Relaxed structures: P42/mnm MgF2(110) on Pnma TcP3(100)

4 cells of MgF2(110) on 5 of TcP3(100), with [001] along [011]; the film is strained by +4.8% and −3.2% in the plane and +0.3% along its normal. The learned potential PET-MAD placed the film on the substrate, for up to three pairs of terminations. DFT then relaxed up to 6 Å on each side of the interface, with the rest of the substrate held and the rest of the film rigid, and the same atoms of each slab alone.

The strained slab of P42/mnm MgF2(110) alone (96 F and 48 Mg atoms), relaxed in r2SCAN+rVV10:
144
Lattice="3.1055 5.1293 0 -12.4221 5.1293 0 0 0 32" pbc="T T F"
F -5.563 2.304 6.535
F -4.01 4.868 6.535
F -10.997 6.15 6.535
F -9.445 8.715 6.535
F -1.022 0.98 7.734
F -3.116 2.346 7.736
F 0.531 3.544 7.735
Mg -4.787 3.586 7.679
F -6.456 4.826 7.734
Mg -11.774 4.868 7.679
F -1.563 4.911 7.736
F -8.551 6.193 7.735
Mg -3.234 6.151 7.679
Mg -10.222 7.433 7.679
F -4.904 7.391 7.735
F -6.998 8.758 7.735
Mg -1.293 2.945 7.93
Mg -8.28 4.227 7.93
Mg 0.26 5.51 7.93
Mg -6.727 6.792 7.93
F -5.563 2.304 9.098
F -4.01 4.868 9.098
F -10.997 6.15 9.098
F -9.445 8.715 9.098
F -1.291 2.944 9.847
F -8.279 4.226 9.847
F 0.262 5.508 9.847
F -6.726 6.791 9.847
F -0.456 0.464 11.11
Mg -2.068 1.661 11.146
Mg -5.562 2.303 11.07
F -3.68 2.859 11.108
F 1.097 3.029 11.11
Mg -0.515 4.226 11.146
F -5.891 4.311 11.11
Mg -4.009 4.867 11.07
F -2.127 5.424 11.108
Mg -7.503 5.509 11.146
Mg -10.996 6.15 11.07
F -9.114 6.706 11.108
F -4.338 6.876 11.11
Mg -5.95 8.073 11.146
Mg -9.443 8.715 11.07
F -7.561 9.271 11.108
F -1.292 2.944 12.407
F -8.28 4.227 12.407
F 0.261 5.509 12.407
F -6.727 6.791 12.407
F -5.559 2.302 13.087
F -4.007 4.866 13.087
F -10.994 6.149 13.087
F -9.441 8.713 13.087
F -0.97 0.933 14.371
F -3.167 2.389 14.374
Mg -1.292 2.944 14.373
F 0.583 3.498 14.371
Mg -4.785 3.585 14.374
Mg -8.279 4.226 14.373
F -6.404 4.78 14.371
Mg -11.773 4.868 14.374
F -1.614 4.953 14.374
Mg 0.261 5.508 14.373
Mg -3.233 6.15 14.374
F -8.602 6.236 14.374
Mg -6.726 6.791 14.373
F -4.851 7.345 14.371
Mg -10.22 7.432 14.374
F -7.049 8.8 14.374
F -5.562 2.303 15.661
F -4.01 4.868 15.661
F -10.997 6.15 15.661
F -9.444 8.715 15.661
F -1.289 2.943 16.34
F -8.277 4.225 16.34
F 0.263 5.507 16.34
F -6.724 6.79 16.34
F -0.45 0.465 17.627
Mg -2.068 1.662 17.628
Mg -5.562 2.303 17.627
F -3.687 2.857 17.625
F 1.103 3.03 17.627
Mg -0.515 4.226 17.628
F -5.884 4.312 17.627
Mg -4.009 4.867 17.627
F -2.134 5.421 17.625
Mg -7.503 5.509 17.628
Mg -10.996 6.15 17.627
F -9.122 6.704 17.625
F -4.332 6.877 17.627
Mg -5.95 8.073 17.628
Mg -9.444 8.714 17.627
F -7.569 9.268 17.625
F -1.292 2.944 18.915
F -8.28 4.227 18.915
F 0.261 5.509 18.915
F -6.727 6.791 18.915
F -5.559 2.302 19.594
F -4.007 4.866 19.594
F -10.994 6.149 19.594
F -9.441 8.713 19.594
F -0.96 0.933 20.894
F -3.17 2.389 20.901
Mg -1.289 2.943 20.932
F 0.593 3.498 20.894
Mg -4.784 3.584 20.853
Mg -8.276 4.226 20.932
F -6.395 4.78 20.894
Mg -11.771 4.867 20.853
F -1.617 4.954 20.901
Mg 0.264 5.508 20.932
Mg -3.231 6.149 20.853
F -8.604 6.236 20.901
Mg -6.723 6.79 20.932
F -4.842 7.345 20.894
Mg -10.219 7.431 20.853
F -7.052 8.8 20.901
F -5.564 2.304 22.153
F -4.011 4.868 22.153
F -10.998 6.151 22.153
F -9.446 8.715 22.153
F -1.29 2.942 22.906
F -8.278 4.225 22.906
F 0.263 5.507 22.906
F -6.725 6.789 22.906
Mg -5.56 2.305 24.066
Mg -4.008 4.87 24.066
Mg -10.995 6.152 24.066
Mg -9.442 8.716 24.066
F -0.396 0.423 24.279
Mg -2.068 1.662 24.314
F -3.736 2.903 24.27
F 1.157 2.988 24.279
Mg -0.515 4.226 24.314
F -5.831 4.27 24.279
Mg -7.503 5.509 24.314
F -2.183 5.467 24.27
F -9.171 6.75 24.27
F -4.278 6.835 24.279
Mg -5.95 8.073 24.314
F -7.618 9.315 24.27
F -1.295 2.945 25.47
F -8.282 4.227 25.47
F 0.258 5.51 25.47
F -6.729 6.792 25.47
